Relaxed crystal structures

CaSn(SO4)3 (R3c), relaxed in r2SCANh:
{"group": "R3c", "cell": {"a": 8.762, "c": 23.233}, "sites": [["Ca", "6a", 0, 0, -0.0023], ["Sn", "6a", 0, 0, 0.2087], ["S", "18b", 0.0805, 0.3647, 0.2786], ["O", "18b", 0.0999, 0.2094, 0.263], ["O", "18b", 0.0709, 0.4287, 0.632], ["O", "18b", 0.1314, 0.4857, 0.2313], ["O", "18b", 0.2105, 0.442, 0.3277]]}

Ca2PdSn(SO4)6 (R3), relaxed in r2SCANh:
{"group": "R3", "cell": {"a": 8.707, "c": 21.858}, "sites": [["Ca", "3a", 0, 0, -0.0045], ["Ca", "3a", 0, 0, 0.484], ["Sn", "3a", 0, 0, 0.2155], ["Pd", "3a", 0, 0, 0.7098], ["S", "9b", 0.0879, 0.3786, 0.2777], ["S", "9b", -0.3544, -0.0692, 0.7782], ["O", "9b", 0.0233, 0.184, 0.2791], ["O", "9b", -0.2188, -0.1235, 0.763], ["O", "9b", 0.1314, 0.3887, 0.6261], ["O", "9b", -0.4508, -0.0515, 0.1245], ["O", "9b", 0.1692, 0.4498, 0.2197], ["O", "9b", -0.4894, -0.1218, 0.732], ["O", "9b", 0.2271, 0.4436, 0.3282], ["O", "9b", -0.4353, -0.1761, 0.8359]]}

CaSn(SO4)3 (R3), relaxed in r2SCANh:
{"group": "R3", "cell": {"a": 8.794, "c": 22.262}, "sites": [["Ca", "3a", 0, 0, -0.003], ["Ca", "3a", 0, 0, 0.4886], ["Sn", "3a", 0, 0, 0.2157], ["Sn", "3a", 0, 0, 0.7114], ["S", "9b", 0.0805, 0.3734, 0.2769], ["S", "9b", -0.3619, -0.0696, 0.7793], ["O", "9b", 0.0196, 0.1815, 0.2773], ["O", "9b", -0.222, -0.1139, 0.7632], ["O", "9b", 0.1307, 0.3981, 0.6248], ["O", "9b", -0.4485, -0.0613, 0.1254], ["O", "9b", 0.1615, 0.4474, 0.2202], ["O", "9b", -0.4933, -0.1244, 0.7331], ["O", "9b", 0.2161, 0.4449, 0.3263], ["O", "9b", -0.4404, -0.176, 0.8357]]}

Ca2PbSn(SO4)6 (R3), relaxed in r2SCANh:
{"group": "R3", "cell": {"a": 8.762, "c": 22.771}, "sites": [["Ca", "3a", 0, 0, -0.0049], ["Ca", "3a", 0, 0, 0.5035], ["Sn", "3a", 0, 0, 0.2106], ["Pb", "3a", 0, 0, 0.7165], ["S", "9b", 0.0622, 0.3576, 0.2809], ["S", "9b", -0.374, -0.0726, 0.7801], ["O", "9b", 0.1084, 0.2218, 0.2611], ["O", "9b", -0.1785, 0.003, 0.782], ["O", "9b", 0.0642, 0.4577, 0.6255], ["O", "9b", -0.3975, -0.1446, 0.1278], ["O", "9b", 0.1216, 0.4996, 0.2393], ["O", "9b", -0.4411, -0.1545, 0.7239], ["O", "9b", 0.1635, 0.4216, 0.3379], ["O", "9b", -0.4431, -0.2121, 0.8274]]}

CaSn2Ge(SO4)6 (R3), relaxed in r2SCANh:
{"group": "R3", "cell": {"a": 8.805, "c": 22.887}, "sites": [["Ge", "3a", 0, 0, 0.0067], ["Ca", "3a", 0, 0, 0.5009], ["Sn", "3a", 0, 0, 0.2114], ["Sn", "3a", 0, 0, 0.7087], ["S", "9b", 0.0965, 0.3606, 0.2818], ["S", "9b", -0.3696, -0.0936, 0.7785], ["O", "9b", 0.1262, 0.2144, 0.2617], ["O", "9b", -0.2105, -0.1044, 0.7636], ["O", "9b", 0.0321, 0.405, 0.6419], ["O", "9b", -0.4113, -0.0711, 0.1321], ["O", "9b", 0.1296, 0.4797, 0.2339], ["O", "9b", -0.4875, -0.1456, 0.7284], ["O", "9b", 0.2402, 0.4454, 0.3275], ["O", "9b", -0.4487, -0.2289, 0.8258]]}

TlCaSn2(SO4)6 (R3), relaxed in r2SCANh:
{"group": "R3", "cell": {"a": 8.808, "c": 43.769}, "sites": [["Tl", "3a", 0, 0, -0.0168], ["Tl", "3a", 0, 0, 0.4963], ["Ca", "3a", 0, 0, 0.2552], ["Ca", "3a", 0, 0, 0.7413], ["Sn", "3a", 0, 0, 0.1083], ["Sn", "3a", 0, 0, 0.604], ["Sn", "3a", 0, 0, 0.3583], ["Sn", "3a", 0, 0, 0.8554], ["S", "9b", -0.0557, -0.3681, 0.1369], ["S", "9b", -0.0992, -0.3529, 0.6427], ["S", "9b", 0.3618, 0.0781, 0.3906], ["S", "9b", 0.3747, 0.0685, 0.8866], ["O", "9b", -0.028, -0.1883, 0.1405], ["O", "9b", -0.1671, -0.4566, 0.1116], ["O", "9b", -0.1397, -0.4563, 0.1667], ["O", "9b", -0.142, -0.4467, 0.801], ["O", "9b", -0.1426, -0.2228, 0.6276], ["O", "9b", -0.1072, -0.4734, 0.6193], ["O", "9b", -0.2506, -0.4478, 0.6646], ["O", "9b", 0.0078, -0.3964, 0.3253], ["O", "9b", 0.2144, 0.1165, 0.3858], ["O", "9b", 0.4886, 0.1493, 0.367], ["O", "9b", 0.4374, 0.1721, 0.421], ["O", "9b", 0.4414, 0.0625, 0.0623], ["O", "9b", 0.1854, 0.015, 0.885], ["O", "9b", 0.4503, 0.1155, 0.8557], ["O", "9b", 0.4557, 0.2268, 0.9066], ["O", "9b", 0.4063, 0.1316, 0.5654]]}

Ca2TiSn(SO4)6 (R3), relaxed in r2SCANh:
{"group": "R3", "cell": {"a": 8.703, "c": 23.035}, "sites": [["Ca", "3a", 0, 0, -0.0037], ["Ca", "3a", 0, 0, 0.4971], ["Sn", "3a", 0, 0, 0.2093], ["Ti", "3a", 0, 0, 0.7095], ["S", "9b", 0.083, 0.3666, 0.2788], ["S", "9b", -0.365, -0.0815, 0.7782], ["O", "9b", 0.1088, 0.2128, 0.264], ["O", "9b", -0.2065, -0.093, 0.7593], ["O", "9b", 0.0659, 0.4282, 0.6327], ["O", "9b", -0.4267, -0.0695, 0.1335], ["O", "9b", 0.1276, 0.4837, 0.23], ["O", "9b", -0.4886, -0.1308, 0.7311], ["O", "9b", 0.2138, 0.4556, 0.3274], ["O", "9b", -0.4399, -0.2162, 0.8269]]}

CaHgSn2(SO4)6 (R3), relaxed in r2SCANh:
{"group": "R3", "cell": {"a": 8.435, "c": 24.34}, "sites": [["Hg", "3a", 0, 0, 0.0056], ["Ca", "3a", 0, 0, 0.508], ["Sn", "3a", 0, 0, 0.2049], ["Sn", "3a", 0, 0, 0.7046], ["S", "9b", 0.0635, 0.3608, 0.2788], ["S", "9b", -0.3638, -0.0677, 0.7787], ["O", "9b", 0.1063, 0.2232, 0.2546], ["O", "9b", -0.2208, -0.1026, 0.7549], ["O", "9b", 0.0613, 0.4585, 0.6302], ["O", "9b", -0.4496, -0.0668, 0.1331], ["O", "9b", 0.1073, 0.5065, 0.2403], ["O", "9b", -0.5055, -0.1066, 0.739], ["O", "9b", 0.1912, 0.4302, 0.3276], ["O", "9b", -0.4343, -0.2028, 0.8258]]}

Ca2PdSn(SO4)6 (R3), relaxed in HSEsol:
{"group": "R3", "cell": {"a": 8.679, "c": 21.753}, "sites": [["Ca", "3a", 0, 0, -0.0032], ["Ca", "3a", 0, 0, 0.4856], ["Sn", "3a", 0, 0, 0.2166], ["Pd", "3a", 0, 0, 0.7116], ["S", "9b", 0.0895, 0.379, 0.2795], ["S", "9b", -0.3536, -0.07, 0.7796], ["O", "9b", 0.0312, 0.186, 0.2803], ["O", "9b", -0.2151, -0.1208, 0.7649], ["O", "9b", 0.1277, 0.3902, 0.6285], ["O", "9b", -0.4497, -0.0529, 0.1261], ["O", "9b", 0.1685, 0.4527, 0.2214], ["O", "9b", -0.4873, -0.1243, 0.7329], ["O", "9b", 0.2295, 0.4469, 0.3299], ["O", "9b", -0.435, -0.1781, 0.8371]]}

Ca2Sn2OsO4(SO4)5 (P1), relaxed in r2SCANh:
{"group": "P1", "cell": {"a": 9.037, "b": 8.837, "c": 9.113, "alpha": 59.69, "beta": 60.67, "gamma": 59.38}, "sites": [["Ca", "1a", 1.0157, 0.9619, 0.0167], ["Ca", "1a", 0.4902, 0.4916, 0.5163], ["Sn", "1a", 0.1935, 0.2102, 0.3602], ["Sn", "1a", 0.7126, 0.7188, 0.8413], ["Os", "1a", 0.5771, 0.3173, 0.1715], ["S", "1a", 0.902, 0.5645, 0.1589], ["S", "1a", 0.351, 0.904, 0.1557], ["S", "1a", 0.8563, 0.067, 0.6694], ["S", "1a", 0.0635, 0.4017, 0.6633], ["S", "1a", 0.4152, 0.8624, 0.6477], ["O", "1a", 0.0165, 0.3599, 0.2159], ["O", "1a", 0.3453, 0.372, 0.1898], ["O", "1a", 0.3609, 0.028, 0.2152], ["O", "1a", 0.7936, 0.9422, 0.6659], ["O", "1a", 0.932, 0.5944, 0.6611], ["O", "1a", 0.5963, 0.8237, 0.6465], ["O", "1a", 0.184, 0.9919, 0.1153], ["O", "1a", 1, 0.6732, 0.1224], ["O", "1a", 0.7146, 0.1032, 0.1438], ["O", "1a", 0.2432, 0.3946, 0.6207], ["O", "1a", 0.4214, 0.7229, 0.6044], ["O", "1a", 0.7324, 0.2568, 0.623], ["O", "1a", 0.7266, 0.6002, 0.2908], ["O", "1a", 0.6131, 0.3153, 0.3416], ["O", "1a", 0.3689, 0.719, 0.2884], ["O", "1a", 0.8801, -0.0018, 0.8393], ["O", "1a", 0.0043, 0.2667, 0.8334], ["O", "1a", 0.2834, 0.8763, 0.8176], ["O", "1a", 0.8857, 0.5946, -0.0118], ["O", "1a", 0.5958, 0.5265, 0.9716], ["O", "1a", 0.511, 0.8949, -0.0127], ["O", "1a", 0.0392, 0.0462, 0.526], ["O", "1a", 0.052, 0.3782, 0.5169], ["O", "1a", 0.3767, 0.0497, 0.502]]}

Ca2SnSb(SO4)6 (R3), no spin, relaxed in r2SCANh:
{"group": "R3", "cell": {"a": 8.829, "c": 44.935}, "sites": [["Ca", "3a", 0, 0, -0.0063], ["Ca", "3a", 0, 0, 0.508], ["Ca", "3a", 0, 0, 0.2436], ["Ca", "3a", 0, 0, 0.7469], ["Sb", "3a", 0, 0, 0.1044], ["Sb", "3a", 0, 0, 0.6054], ["Sn", "3a", 0, 0, 0.3533], ["Sn", "3a", 0, 0, 0.8548], ["S", "9b", -0.0752, -0.3651, 0.138], ["S", "9b", -0.0819, -0.3706, 0.6382], ["S", "9b", 0.369, 0.082, 0.3881], ["S", "9b", 0.339, 0.0467, 0.8922], ["O", "9b", -0.0859, -0.1989, 0.1317], ["O", "9b", -0.1186, -0.4669, 0.1112], ["O", "9b", -0.2172, -0.4491, 0.1604], ["O", "9b", -0.0784, -0.4272, 0.8165], ["O", "9b", -0.0224, -0.1809, 0.6387], ["O", "9b", -0.1662, -0.449, 0.6106], ["O", "9b", -0.2155, -0.4413, 0.6635], ["O", "9b", -0.1267, -0.3947, 0.3122], ["O", "9b", 0.2142, 0.101, 0.3814], ["O", "9b", 0.4913, 0.1357, 0.3641], ["O", "9b", 0.449, 0.2152, 0.4141], ["O", "9b", 0.4231, 0.0737, 0.0656], ["O", "9b", 0.2217, 0.1073, 0.8778], ["O", "9b", 0.5006, 0.1243, 0.875], ["O", "9b", 0.3693, 0.1151, 0.9226], ["O", "9b", 0.476, 0.0606, 0.5578]]}

Ca2SnAsS6O24 (R3), relaxed in r2SCANh:
{"group": "R3", "cell": {"a": 8.707, "c": 44.292}, "sites": [["Ca", "3a", 0, 0, -0.0076], ["Ca", "3a", 0, 0, 0.5081], ["Ca", "3a", 0, 0, 0.2426], ["Ca", "3a", 0, 0, 0.7477], ["As", "3a", 0, 0, 0.1046], ["As", "3a", 0, 0, 0.6116], ["Sn", "3a", 0, 0, 0.356], ["Sn", "3a", 0, 0, 0.8545], ["S", "9b", -0.0739, -0.3529, 0.1373], ["S", "9b", -0.0884, -0.3699, 0.6387], ["S", "9b", 0.3777, 0.0947, 0.39], ["S", "9b", 0.343, 0.0557, 0.8933], ["O", "9b", -0.1019, -0.1937, 0.129], ["O", "9b", -0.1098, -0.463, 0.1111], ["O", "9b", -0.2184, -0.4406, 0.1599], ["O", "9b", -0.0553, -0.4331, 0.8163], ["O", "9b", -0.0219, -0.1745, 0.6406], ["O", "9b", -0.1849, -0.4439, 0.6115], ["O", "9b", -0.2133, -0.4381, 0.6657], ["O", "9b", -0.1249, -0.3905, 0.3104], ["O", "9b", 0.2148, 0.1063, 0.3847], ["O", "9b", 0.4878, 0.1403, 0.3638], ["O", "9b", 0.4651, 0.2423, 0.4145], ["O", "9b", 0.4065, 0.0755, 0.0693], ["O", "9b", 0.2272, 0.1164, 0.8771], ["O", "9b", 0.5037, 0.12, 0.8754], ["O", "9b", 0.3773, 0.1369, 0.9231], ["O", "9b", 0.4703, 0.0502, 0.561]]}

Ca4Sn3(AsS6O24)(AsO4)(SO4)5 (P1), relaxed in r2SCANh:
{"group": "P1", "cell": {"a": 17.434, "b": 8.697, "c": 8.907, "alpha": 61.11, "beta": 61.26, "gamma": 60.32}, "sites": [["Ca", "1a", 0.4994, 0.9862, 0.0214], ["Ca", "1a", 0.9984, 0.9962, 0.011], ["Ca", "1a", 0.2438, 0.4873, 0.5385], ["Ca", "1a", 0.745, 0.491, 0.5226], ["Sn", "1a", 0.1045, 0.215, 0.3521], ["As", "1a", 0.6037, 0.2132, 0.3644], ["Sn", "1a", 0.3554, 0.7095, 0.865], ["Sn", "1a", 0.8518, 0.716, 0.865], ["As", "1a", 0.0371, 0.4142, 0.676], ["S", "1a", 0.5289, 0.4103, 0.6471], ["S", "1a", 0.4627, 0.5452, 0.1642], ["S", "1a", 0.9472, 0.5701, 0.1763], ["S", "1a", 0.2864, 0.3463, 0.1726], ["S", "1a", 0.7683, 0.3706, 0.1652], ["S", "1a", 0.1828, 0.8969, 0.1692], ["S", "1a", 0.6769, 0.9262, 0.1676], ["S", "1a", 0.4403, 0.0557, 0.6485], ["S", "1a", 0.9243, 0.0769, 0.6576], ["S", "1a", 0.2084, 0.8437, 0.6653], ["S", "1a", 0.7033, 0.8849, 0.6455], ["O", "1a", 0.0443, 0.4379, 0.159], ["O", "1a", 0.533, 0.3427, 0.2137], ["O", "1a", 0.2203, 0.2918, 0.1655], ["O", "1a", 0.6675, 0.3741, 0.2182], ["O", "1a", 0.1488, 0.0946, 0.1608], ["O", "1a", 0.6832, 0.0668, 0.2177], ["O", "1a", 0.4425, 0.867, 0.6862], ["O", "1a", 0.9342, 0.8757, 0.7196], ["O", "1a", 0.436, 0.5559, 0.6882], ["O", "1a", 0.92, 0.5465, 0.7241], ["O", "1a", 0.268, 0.8819, 0.7158], ["O", "1a", 0.7737, 0.8917, 0.6872], ["O", "1a", 0.124, 0.8703, 0.1198], ["O", "1a", 0.5921, 1.0058, 0.1264], ["O", "1a", 0.503, 0.6772, 0.1209], ["O", "1a", 0.9429, 0.7593, 0.1189], ["O", "1a", 0.3783, 0.2066, 0.1395], ["O", "1a", 0.8353, 0.2237, 0.0898], ["O", "1a", 0.0955, 0.5375, 0.6357], ["O", "1a", 0.6021, 0.4852, 0.5646], ["O", "1a", 0.2625, 0.669, 0.6277], ["O", "1a", 0.7401, 0.7478, 0.561], ["O", "1a", 0.3711, 0.2015, 0.5662], ["O", "1a", 0.8336, 0.1933, 0.6353], ["O", "1a", 0.3765, 0.5574, 0.3064], ["O", "1a", 0.8874, 0.5108, 0.3578], ["O", "1a", 0.254, 0.3799, 0.3389], ["O", "1a", 0.7801, 0.3557, 0.3204], ["O", "1a", 0.1932, 0.7755, 0.3428], ["O", "1a", 0.6859, 0.7515, 0.3102], ["O", "1a", 0.4339, 0.0728, 0.8069], ["O", "1a", 0.9403, 0.112, 0.7798], ["O", "1a", 0.0573, 0.2151, 0.8379], ["O", "1a", 0.5399, 0.2456, 0.8003], ["O", "1a", 0.1208, 0.8431, 0.805], ["O", "1a", 0.6223, 0.8695, 0.8008], ["O", "1a", 0.4565, 0.5539, -0.0023], ["O", "1a", 0.9205, 0.5518, 0.0489], ["O", "1a", 0.2867, 0.5264, 0.0157], ["O", "1a", 0.7587, 0.5618, 0.0286], ["O", "1a", 0.2797, 0.8727, 0.0254], ["O", "1a", 0.7601, 0.9124, 0.0034], ["O", "1a", 0.0001, 0.1012, 0.4773], ["O", "1a", 0.5392, 0.0462, 0.5055], ["O", "1a", 0.0539, 0.3888, 0.4818], ["O", "1a", 0.5208, 0.3688, 0.5035], ["O", "1a", 0.1962, 0.0038, 0.4957], ["O", "1a", 0.6803, 0.0851, 0.5035]]}

Ca2SnAsS6O24 (R3), relaxed in r2SCANh:
{"group": "R3", "cell": {"a": 8.68, "c": 45.124}, "sites": [["Ca", "3a", 0, 0, -0.0072], ["Ca", "3a", 0, 0, 0.4977], ["Ca", "3a", 0, 0, 0.2562], ["Ca", "3a", 0, 0, 0.7445], ["As", "3a", 0, 0, 0.1039], ["As", "3a", 0, 0, 0.6045], ["Sn", "3a", 0, 0, 0.3598], ["Sn", "3a", 0, 0, 0.8526], ["S", "9b", -0.0735, -0.3548, 0.1357], ["S", "9b", -0.0745, -0.3667, 0.6437], ["S", "9b", 0.3801, 0.0962, 0.3901], ["S", "9b", 0.3688, 0.0776, 0.8887], ["O", "9b", -0.1032, -0.197, 0.1283], ["O", "9b", -0.123, -0.4758, 0.1113], ["O", "9b", -0.2042, -0.4362, 0.1606], ["O", "9b", -0.0608, -0.4396, 0.8119], ["O", "9b", -0.1371, -0.253, 0.631], ["O", "9b", -0.1181, -0.5201, 0.6253], ["O", "9b", -0.1747, -0.4317, 0.6735], ["O", "9b", -0.0475, -0.4473, 0.317], ["O", "9b", 0.1921, 0.0491, 0.3925], ["O", "9b", 0.4564, 0.1817, 0.3628], ["O", "9b", 0.4623, 0.2375, 0.4157], ["O", "9b", 0.3857, 0.1219, 0.0638], ["O", "9b", 0.2103, 0.0946, 0.8798], ["O", "9b", 0.4856, 0.1203, 0.8635], ["O", "9b", 0.4486, 0.2177, 0.9123], ["O", "9b", 0.4304, 0.0769, 0.567]]}

CaSn2Ru(SO4)6 (R3), relaxed in r2SCANh:
{"group": "R3", "cell": {"a": 8.497, "c": 23.848}, "sites": [["Ru", "3a", 0, 0, 0.0131], ["Ca", "3a", 0, 0, 0.5049], ["Sn", "3a", 0, 0, 0.2077], ["Sn", "3a", 0, 0, 0.7048], ["S", "9b", 0.047, 0.3685, 0.2785], ["S", "9b", -0.3655, -0.072, 0.7765], ["O", "9b", 0.071, 0.2144, 0.2588], ["O", "9b", -0.2128, -0.0992, 0.759], ["O", "9b", 0.1065, 0.4715, 0.6292], ["O", "9b", -0.4448, -0.0799, 0.1278], ["O", "9b", 0.1068, 0.5072, 0.2361], ["O", "9b", -0.4958, -0.1188, 0.7314], ["O", "9b", 0.1749, 0.4354, 0.3281], ["O", "9b", -0.4416, -0.2008, 0.8253]]}

CaSn2Ru(SO4)6 (R3), relaxed in HSEsol:
{"group": "R3", "cell": {"a": 8.441, "c": 22.748}, "sites": [["Ru", "3a", 0, 0, 0.015], ["Ca", "3a", 0, 0, 0.498], ["Sn", "3a", 0, 0, 0.2159], ["Sn", "3a", 0, 0, 0.7062], ["S", "9b", 0.0433, 0.3675, 0.2788], ["S", "9b", -0.367, -0.0633, 0.7763], ["O", "9b", -0.0269, 0.1666, 0.2752], ["O", "9b", -0.2301, -0.1154, 0.7569], ["O", "9b", 0.1684, 0.4334, 0.6298], ["O", "9b", -0.4617, -0.0708, 0.122], ["O", "9b", 0.1221, 0.4495, 0.2233], ["O", "9b", -0.5081, -0.1091, 0.7326], ["O", "9b", 0.193, 0.4346, 0.3243], ["O", "9b", -0.4442, -0.1714, 0.8315]]}
